Relaxed surfaces of TlTaF6 (Ia-3)

Miller indices refer to the conventional cell with roughly a = 10.5 Å. A slab's termination, or an adsorbate's site, needn't be the most stable one. Unless it was free, the lattice is the bulk crystal's, which may come from another functional.

A (110) slab (48 F, 8 Ta and 8 Tl atoms), relaxed in r2SCAN with the first 28 atoms held:
64
Lattice="9.0844 0 0 -3.0281 8.5648 0 0 0 29.6072" pbc="T T F"
F 0.397 7.565 11.769
F 8.141 2.567 12.339
F 5.763 3.771 12.615
F 3.425 1.522 12.673
Tl 0 0 12.949
Ta 4.542 0 12.949
Ta -1.514 4.282 12.949
Tl 3.028 4.282 12.949
F 2.631 7.043 13.225
F 0.293 4.794 13.284
F -2.084 5.998 13.56
F 5.659 1 14.129
F 0.397 8.043 14.405
F 7.45 3.635 14.74
F 0.944 1.812 14.867
F 4.422 5.197 15.202
F 5.113 7.81 15.478
F 3.321 2.175 16.047
F 1.394 4.016 16.323
F 2.735 6.969 16.382
Ta 1.514 2.141 16.658
Tl 6.056 2.141 16.658
Tl 0 6.424 16.658
Ta 4.542 6.424 16.658
F 6.349 5.878 16.934
F 1.634 0.267 16.993
F -0.293 2.107 17.268
F 3.972 5.037 17.838
F 3.686 6.002 7.736
F 1.693 0.588 7.864
F 2.199 3.272 8.072
F 6.097 6.288 8.919
F -0.153 2.289 8.965
Ta 1.691 1.902 9.238
F 4.171 8.222 9.205
Tl -0.303 6.757 9.29
Ta 4.268 6.339 9.481
F 3.534 1.433 9.561
Tl 6.184 2.306 9.575
F 4.387 4.468 9.901
F 2.465 6.307 10.12
F 1.209 0.431 10.422
F 1.704 3.056 10.755
F -1.383 4.928 11.15
F 4.866 6.676 11.286
F 5.672 0.55 11.507
F 4.684 7.672 18.1
F 4.672 0.39 18.321
F 2.079 2.48 18.457
F -0.715 4.766 18.852
F 6.059 3.425 19.186
F 2.097 6.568 19.488
F -0.278 7.767 19.706
Tl 0.113 0.175 20.032
F 6.23 5.951 20.047
Ta 1.525 8.278 20.126
Tl 3.444 4.108 20.317
F 6.362 0.25 20.403
Ta 7.286 4.369 20.37
F -0.819 2.759 20.642
F 3.896 1.421 20.688
F -0.676 5.305 21.536
F 6.046 3.933 21.743
F 1.402 7.617 21.871

A (321) slab (96 F, 16 Ta and 16 Tl atoms), relaxed in r2SCAN with the first 58 atoms held:
128
Lattice="9.0844 0 0 -3.0281 22.6604 0 0 0 28.2004" pbc="T T F"
Tl 0 2.428 11.838
Ta 4.542 2.428 11.838
Ta -1.514 13.758 11.838
Tl 3.028 13.758 11.838
F 0.944 16.881 12.005
F 7.45 6.449 12.34
F 4.422 8.076 12.265
F 5.763 13.926 12.426
F 5.659 1.08 12.597
F 5.659 3.759 12.626
F 2.735 10.137 12.8
F -1.394 12.097 12.768
F 0.944 4.768 13.057
F 5.659 17.012 13.095
F 5.763 20.449 13.091
Tl 0 9.712 13.24
Ta 4.542 9.712 13.24
F -0.944 19.221 13.224
Ta -1.514 21.042 13.24
Tl 3.028 21.042 13.24
F 0.944 0.202 13.255
F 3.425 2.411 13.384
F -0.944 14.655 13.422
F 0.293 21.635 13.388
F 1.394 7.327 13.712
F 6.349 9.286 13.679
F 3.425 15.664 13.854
F 3.425 18.343 13.883
F 3.321 5.497 14.053
F 1.634 12.974 14.139
F 4.662 11.348 14.214
F 8.141 2.542 14.474
Ta 1.514 5.665 14.641
Tl 6.056 5.665 14.641
Tl 0 16.995 14.641
Ta 4.542 16.995 14.641
F 3.972 8.788 14.808
F -1.634 21.016 15.143
F 4.422 22.643 15.069
F -0.293 5.833 15.229
F 5.659 15.648 15.4
F 5.659 18.326 15.429
F 5.763 2.044 15.604
F 1.634 4.004 15.571
F -0.397 8.919 15.898
F -0.293 12.356 15.894
F 0.944 19.336 15.86
Tl 3.028 1.619 16.043
Ta 7.57 1.619 16.043
F 2.084 11.128 16.028
Ta 1.514 12.949 16.043
Tl 6.056 12.949 16.043
F 0.944 14.769 16.059
F 2.084 6.562 16.226
F 3.321 13.542 16.192
F 3.425 16.979 16.188
F 0.293 1.193 16.482
F 1.394 21.894 16.515
F 2.664 10.489 7.651
F 3.882 21.379 7.792
F 0.293 9.219 8.253
F 0.374 11.846 8.328
F 7.464 6.734 8.562
F 7.861 1.062 8.852
F 2.161 18.703 8.891
F -2.661 21.542 8.855
Ta 1.452 10.48 9.077
Tl 6.801 10.456 9.062
Tl 0.428 21.394 9.358
Ta 4.651 21.939 9.408
F 1.612 16.097 9.528
F 2.416 9.063 9.939
F -0.211 18.132 9.905
F 2.493 11.761 10.045
F 2.845 22.154 10.079
F 4.601 20.169 10.182
F 5.59 2.51 10.283
F 6.963 12.831 10.28
F 8.084 4.721 10.355
F 5.644 5.993 10.406
Ta 7.477 6.515 10.423
Ta 1.6 17.748 10.421
F 0.213 7.1 10.548
F 6.959 8.372 10.613
F 0.168 10.469 10.555
Tl 6.193 18.038 10.666
Tl 2.881 6.455 10.762
F -1.706 15.423 10.933
F 3.402 17.451 10.986
F 3.449 1.05 11.052
F 3.331 3.734 11.128
F 5.205 22.554 11.155
F 0.295 13.605 11.282
F -1.347 21.016 11.332
F 1.57 19.448 11.355
F 5.129 10.606 11.668
F 6.395 10.272 16.517
F 6.379 7.624 16.579
F 4.487 4.765 16.742
F 3.385 20.097 16.679
F 7.737 3.311 16.953
F -1.376 17.302 17.14
Tl 3.51 8.688 17.434
Ta 7.501 8.976 17.398
Ta 1.627 20.23 17.422
Tl 6.222 20.069 17.464
F 7.038 0.773 17.63
F 1.439 12.978 17.932
F -1.889 14.761 17.886
F -0.172 20.368 18.055
F -0.558 7.592 18.235
F -0.563 10.308 18.225
F 1.825 18.492 18.223
F 5.333 16.638 18.291
F 4.783 2.712 18.389
F 2.515 4.068 18.438
Tl -0.112 4.964 18.542
Tl 2.572 15.951 18.521
Ta 4.37 4.533 18.656
F 3.825 6.382 18.746
F 6.208 5.037 18.801
F 6.231 8.971 18.811
Ta -1.905 16.443 18.794
F 2.299 21.03 18.972
F -0.058 16.252 19.232
F -2.004 18.202 19.512
F 6.671 15.659 20.416
F 4.232 4.361 20.513

A (211) slab (72 F, 12 Ta and 12 Tl atoms), relaxed in r2SCAN with the first 56 atoms held:
96
Lattice="9.0844 0 0 0 14.8347 0 0 0 31.0079" pbc="T T F"
F 4.662 7.083 11.732
F 0.293 3.374 11.977
F 8.687 12.582 11.988
F 7.69 5.499 12.113
F 3.972 13.655 12.221
F 4.422 1.456 12.38
F 8.687 9.946 12.465
F 6.453 11.402 12.987
F 6.349 14.559 13.061
F 7 3.098 13.181
F 3.972 9.208 13.278
Tl 0 0 13.607
Ta 4.542 0 13.607
F 2.735 6.807 13.573
Tl 0 7.417 13.607
Ta 4.542 7.417 13.607
F 6.349 8.028 13.641
F 5.113 5.627 13.936
F 2.084 11.737 14.033
F 2.735 0.276 14.153
F 2.631 3.433 14.226
F 0.397 4.889 14.748
F 4.662 13.379 14.834
F 5.113 1.18 14.993
F 1.394 9.335 15.101
F 0.397 2.253 15.226
F 8.791 11.461 15.236
F 4.422 7.752 15.481
Ta 1.514 3.709 15.748
Tl 6.056 3.709 15.748
Ta 1.514 11.126 15.748
Tl 6.056 11.126 15.748
F 7.69 14.5 16.015
F 2.631 5.165 16.27
F 3.321 10.791 16.26
F 1.634 12.917 16.395
F 7 6.237 16.503
F 2.631 2.529 16.748
F 7.45 8.873 16.662
F 0.397 3.985 17.27
F 0.293 7.142 17.344
F 0.944 10.516 17.463
F 7 1.791 17.56
Tl 3.028 0 17.889
Ta 7.57 0 17.889
F 0.293 0.611 17.923
Tl 3.028 7.417 17.889
Ta 7.57 7.417 17.889
F 5.763 14.224 17.855
F 8.141 13.044 18.218
F 5.113 4.319 18.315
F 5.763 7.693 18.435
F 5.659 10.85 18.509
F 3.425 12.306 19.031
F 7.69 5.961 19.116
F 8.141 8.597 19.275
F 1.936 0.078 7.627
F 1.32 2.154 9.301
F 8.99 14.632 9.401
Ta 1.74 0.316 9.472
Tl 6.246 0.011 9.551
F 3.587 0.85 9.624
F 8.122 4.247 9.746
F 2.28 13.34 9.818
F 8.712 10.872 9.97
F 6.469 12.367 10.477
F 7.48 1.871 10.891
F 6.432 9.714 10.902
F 5.735 3.916 10.962
F 1.593 0.567 11.384
Tl 2.996 3.56 11.438
Ta 7.561 11.11 11.446
Ta 7.566 3.72 11.453
Tl 2.829 11.263 11.503
F 4.458 1.929 19.428
F 2.634 3.962 19.394
F 3.545 9.658 19.619
F 7.403 0.386 19.755
Tl 8.917 3.461 19.855
Ta 4.428 3.777 20.025
Ta 4.582 11.191 20.076
Tl 8.708 11.16 20.058
F 0.77 13.662 20.305
F 5.631 12.776 20.461
F 6.229 3.486 20.631
F 4.411 5.569 20.582
F 1.361 1.397 20.672
F 5.908 10.228 21.029
F 3.16 14.367 21.175
F 3.541 11.424 21.616
F 3.839 3.133 21.7
Tl 5.59 0.414 21.757
Ta 1.365 14.683 21.835
F 8.676 0.323 22.319
F 1.265 13.086 22.812
F 2.141 0.796 23.254

A (312) slab (96 F, 16 Ta and 16 Tl atoms), relaxed in r2SCAN with the first 71 atoms held:
128
Lattice="9.0844 0 0 3.0281 22.6604 0 0 0 29.3337" pbc="T T F"
F 6.349 10.318 11.949
F 4.422 3.626 11.953
Ta 4.542 9.712 12.031
Tl 9.084 9.712 12.031
Tl 6.056 21.042 12.031
Ta 10.598 21.042 12.031
F 2.735 9.106 12.113
F 4.662 15.797 12.109
F 3.972 1.007 12.294
F 11.715 22.57 12.268
F 7 5.39 12.429
F 5.113 8.015 12.692
F 6.349 2.054 12.949
F 8.791 13.99 12.867
F 10.479 11.877 13.135
F 7.69 17.122 13.057
F 11.715 20.072 13.236
Ta 4.542 2.428 13.433
Tl 9.084 2.428 13.433
F 2.631 5.916 13.392
Tl 6.056 13.758 13.433
Ta 10.598 13.758 13.433
F 9.482 21.6 13.473
F 9.482 7.444 13.63
F 10.718 15.639 13.73
F 4.422 10.394 13.808
F 2.735 2.802 13.916
F 3.321 13.526 13.998
F 7 19.501 14.173
F 5.113 22.126 14.437
F 5.113 3.849 14.571
F 9.482 4.946 14.597
Ta 1.514 6.474 14.834
Tl 6.056 6.474 14.834
F 7.45 11.719 14.756
Tl 3.028 17.805 14.834
Ta 7.57 17.805 14.834
F 9.377 18.411 14.752
F 4.662 1.23 14.913
F 5.763 17.199 14.916
F 2.631 8.003 15.072
F 7 9.1 15.098
F 10.028 13.483 15.232
F 8.141 16.108 15.496
F 11.819 22.083 15.67
F 9.377 10.147 15.752
F 7.69 2.554 15.86
F 4.422 19.97 15.939
F 2.631 5.505 16.039
Tl 3.028 10.521 16.236
Ta 7.57 10.521 16.236
F 5.659 14.009 16.196
Ta 4.542 21.851 16.236
Tl 9.084 21.851 16.236
F 9.482 7.033 16.277
F 3.425 15.537 16.433
F 1.634 1.071 16.533
F 7.45 18.487 16.612
F 5.763 10.895 16.72
F 6.349 21.619 16.802
F 7 4.933 16.977
F 5.113 7.559 17.24
F 8.141 11.942 17.374
F 3.425 13.039 17.4
Tl 3.028 3.237 17.638
Ta 7.57 3.237 17.638
F 9.377 3.843 17.556
Ta 4.542 14.567 17.638
Tl 9.084 14.567 17.638
F 10.479 19.812 17.56
F 5.763 2.631 17.72
F 1.882 1.423 7.558
F 1.298 3.748 8.864
F 8.256 5.945 8.896
Ta 1.717 1.957 9.342
F 8.969 1.431 9.389
F 3.564 2.524 9.372
F 4.003 16.291 9.459
Tl 6.204 1.738 9.629
F 4.857 18.861 9.873
F 2.279 0.254 9.995
F 5.83 5.717 10.049
F 4.647 9.032 10.275
F 7.652 3.776 10.454
F 6.487 16.85 10.517
F 11.624 20.542 10.544
Tl 3.024 5.527 10.615
Ta 7.639 5.695 10.645
Ta 4.672 17.29 10.896
F 9.411 22.039 10.887
F 7.675 7.568 10.989
Tl 9.411 16.785 11.022
F 1.585 2.561 11.178
F 9.437 5.558 11.301
F 3.976 11.407 11.415
F 2.831 17.625 11.4
F 2.015 14.086 11.643
F 9.478 19.494 11.791
F 5.117 18.402 12.411
F 9.978 17.168 17.482
F 7.759 9.276 17.678
F 5.637 16.147 17.827
F 3.96 21.579 18.039
F 2.474 7.529 18.2
F 8.164 1.542 18.308
F 3.23 18.069 18.372
F 4.173 5.577 18.771
Tl 8.547 6.967 18.825
F 5.724 13.678 18.808
Tl 5.886 18.779 18.776
F 4.185 9.379 18.903
Ta 10.494 18.397 18.863
Ta 4.234 7.486 18.961
F 8.912 22.085 19.006
F 3.428 15.109 19.059
F 3.649 0.975 19.181
F 8.67 18.798 19.242
F 7.497 3.96 19.381
F 6.004 7.413 19.701
F 10.452 17.004 20.114
F 6.633 21.111 20.104
F 11.118 19.659 20.16
Tl 11.393 22.34 20.291
Ta 7.71 22.652 20.454
F 5.877 1.45 20.662
F 3.524 7.408 20.694
F 8.862 21.639 21.581
F 3.58 0.526 21.864

A (321) slab (96 F, 16 Ta and 16 Tl atoms), relaxed in r2SCAN with the first 87 atoms held:
128
Lattice="9.0844 0 0 -3.0281 22.6604 0 0 0 31.0039" pbc="T T F"
F 5.763 2.044 11.718
F -0.397 8.919 12.012
F -0.293 12.356 12.009
F 0.944 19.336 11.975
F 2.084 11.128 12.142
Tl 3.028 1.619 12.157
Ta 7.57 1.619 12.157
Ta 1.514 12.949 12.157
Tl 6.056 12.949 12.157
F 0.944 14.769 12.173
F 3.321 13.542 12.306
F 3.425 16.979 12.302
F 0.293 1.193 12.597
F 1.394 21.894 12.629
F 6.453 7.571 12.771
F 6.453 10.25 12.8
F 3.321 20.065 12.971
F 7.69 3.255 13.131
F 4.662 4.881 13.057
F -0.944 17.11 13.392
Tl 3.028 8.902 13.559
Ta 7.57 8.902 13.559
Ta 1.514 20.233 13.559
Tl 6.056 20.233 13.559
F 7 0.695 13.726
F -1.634 14.55 13.987
F 1.394 12.923 14.061
F -0.293 20.4 14.147
F -0.397 7.555 14.318
F -0.397 10.233 14.347
F 5.763 16.611 14.522
F 1.634 18.571 14.489
F 2.631 0.826 14.816
F 2.735 4.263 14.812
F 3.972 11.243 14.778
F 5.113 3.035 14.945
Tl 0 4.856 14.961
Ta 4.542 4.856 14.961
F 3.972 6.676 14.976
Ta -1.514 16.186 14.961
Tl 3.028 16.186 14.961
F 6.349 5.449 15.11
F 6.453 8.886 15.106
F 2.084 21.129 15.143
F 4.422 13.801 15.433
F 0.293 15.761 15.4
F 0.397 2.157 15.604
F -2.631 22.139 15.575
F 6.349 11.972 15.775
F -1.394 17.822 15.935
F 4.662 19.449 15.86
F 2.084 9.017 16.196
Ta 1.514 0.809 16.363
Tl 6.056 0.809 16.363
Tl 0 12.14 16.363
Ta 4.542 12.14 16.363
F 7 15.262 16.53
F 1.394 6.457 16.79
F 4.422 4.83 16.865
F 2.735 12.307 16.951
F -0.397 22.122 17.121
F 2.631 2.14 17.15
F -0.293 8.518 17.325
F 4.662 10.478 17.292
F 7 3.15 17.582
F 2.631 15.393 17.619
F 2.735 18.83 17.616
F 5.113 17.603 17.749
Ta 1.514 8.093 17.764
Tl 6.056 8.093 17.764
Tl 0 19.423 17.764
Ta 4.542 19.423 17.764
F 3.972 21.244 17.78
F 0.397 0.793 17.909
F 5.113 13.036 17.947
F 6.349 20.016 17.913
F 7.45 5.708 18.236
F 3.321 7.668 18.204
F 0.397 14.046 18.378
F 0.397 16.724 18.407
F 0.293 3.879 18.578
F 1.634 9.729 18.738
F 5.113 0.924 18.999
Tl 3.028 4.047 19.166
Ta 7.57 4.047 19.166
Ta 1.514 15.377 19.166
Tl 6.056 15.377 19.166
F -1.096 21.525 7.717
F 5.981 20.913 9.407
F 5.971 16.906 9.466
F -0.762 19.501 9.509
Tl 3.236 20.943 9.603
Ta -1.253 21.359 9.574
F 1.424 0.543 9.823
F 0.61 21.781 9.804
F 3.645 15.602 9.966
F 3.662 18.309 9.97
F 1.644 13.022 10.286
F 8.158 2.406 10.563
Ta 4.653 16.917 10.834
Tl -0.333 17.14 10.79
F 4.375 22.571 11.265
F -1.413 21.174 11.489
F 5.71 15.599 11.747
F 5.752 18.263 11.685
F 0.955 7.144 19.296
F 5.729 4.22 19.669
F 4.366 19.452 19.669
F 1.423 21.027 19.663
F -2.213 17.901 19.817
F 2.73 14.149 19.92
F 2.56 16.812 19.942
F 2.623 0.352 19.969
F 7.716 2.342 20.021
Tl 5.861 22.466 20.344
Ta 4.416 0.077 20.578
F 8.121 4.9 20.741
F 0.41 15.313 20.69
F 0.086 18.32 21.007
F -1.756 20.243 20.977
F 3.185 22.366 21.137
F 4.363 1.759 21.419
Ta -1.743 18.429 21.623
Tl 2.584 18.988 21.629
F -1.897 16.599 22.037
F 5.529 18.699 22.135
F 0.789 21.828 22.117
F -1.073 18.89 23.309

A (111) slab (96 F, 16 Ta and 16 Tl atoms), relaxed in r2SCAN with the first 70 atoms held:
128
Lattice="14.8347 0 0 7.4174 12.8472 0 0 0 29.9365" pbc="T T F"
F 6.807 1.715 11.715
F 9.946 5.037 11.715
F 5.499 6.095 11.715
F 12.582 5.197 12.165
F 18.878 8.298 12.165
F 13.044 12.2 12.165
Ta 0 0 12.285
Ta 7.417 0 12.285
Ta 3.709 6.424 12.285
Ta 11.126 6.424 12.285
F 9.208 0.647 12.405
F 3.374 4.549 12.405
F 9.67 7.651 12.405
F 16.753 6.752 12.856
F 12.306 7.81 12.856
F 15.445 11.132 12.856
F 1.456 0.522 13.402
F 13.655 1 13.402
F 7.142 11.325 13.402
F 15.169 3.771 13.506
F 10.516 10.672 13.506
F 18.819 11.252 13.506
Tl 3.709 2.141 13.799
Tl 11.126 2.141 13.799
Tl 7.417 8.565 13.799
Tl 14.835 8.565 13.799
F 7.083 0.512 14.092
F 10.85 5.878 14.092
F 4.319 6.458 14.092
F 8.597 3.283 14.197
F 5.961 3.76 14.197
F 7.693 5.804 14.197
F 14.224 5.998 14.743
F 17.363 9.32 14.743
F 12.917 10.377 14.743
F 13.044 3.635 15.193
F 19.999 9.479 15.193
F 11.461 12.58 15.193
Ta 7.417 4.282 15.313
Ta 14.835 4.282 15.313
Ta 11.126 10.706 15.313
Ta 18.543 10.706 15.313
F 16.625 4.93 15.433
F 10.791 8.832 15.433
F 17.087 11.933 15.433
F 15.445 2.567 15.884
F 9.335 11.035 15.884
F 19.723 12.092 15.884
F 7.142 2.761 16.43
F 8.873 4.804 16.43
F 6.237 5.282 16.43
F 10.516 2.107 16.534
F 3.985 2.687 16.534
F 7.752 8.053 16.534
Tl 0 0 16.827
Tl 7.417 0 16.827
Tl 3.709 6.424 16.827
Tl 11.126 6.424 16.827
F 14.5 4.794 17.121
F 18.268 10.16 17.121
F 11.737 10.74 17.121
F 16.015 7.565 17.225
F 13.379 8.043 17.225
F 15.111 10.087 17.225
F 2.529 0.755 17.771
F 12.917 1.812 17.771
F 6.807 10.28 17.771
F 5.165 0.914 18.222
F 11.461 4.016 18.222
F 5.627 7.917 18.222
F 3.986 2.09 7.532
F 11.032 2.407 7.532
F 7.234 8.35 7.532
Tl 0 0 8.325
F 2.586 0.198 8.882
F 13.37 2.14 8.882
F 6.296 10.509 8.882
Ta 3.738 1.714 9.346
Ta 11.482 2.38 9.346
Ta 7.033 8.753 9.346
F 5.131 0.436 9.376
F 11.348 0.469 9.388
F 2.149 2.785 9.388
F 11.892 4.225 9.376
F 5.229 8.186 9.376
F 8.755 9.593 9.388
F 9.699 2.641 9.913
F 4.855 3.128 9.913
F 7.698 7.079 9.913
F 17.899 6.398 10.516
F 11.426 6.995 10.516
F 15.179 12.302 10.516
Tl 14.747 4.14 10.708
Tl 18.71 10.701 10.708
Tl 11.047 10.853 10.708
Tl 7.417 4.282 10.868
F 15.104 1.513 11.146
F 8.593 11.858 11.146
F 20.807 12.324 11.146
F 3.376 1.226 11.185
F 12.085 2.311 11.185
F 6.791 9.311 11.185
Ta 11.094 2.12 18.36
Ta 3.706 2.179 18.36
Ta 7.452 8.548 18.36
Ta 14.835 8.565 18.363
F 10.827 0.234 18.491
F 2.206 3.354 18.491
F 9.219 9.26 18.491
F 9.333 2.402 18.932
F 4.831 3.563 18.932
F 8.088 6.882 18.932
F 14.544 7.015 19.421
F 16.322 9.088 19.421
F 13.638 9.592 19.421
Tl 14.319 3.851 19.648
Tl 19.175 10.475 19.648
Tl 11.01 11.369 19.648
F 15.322 1.431 19.753
F 8.413 11.71 19.753
F 20.769 12.554 19.753
F 3.464 1.512 20.119
F 11.793 2.244 20.119
F 6.995 9.091 20.119
Ta 0 0 20.974
F 1.584 0.041 21.977
F 14.007 1.351 21.977
F 6.661 11.455 21.977
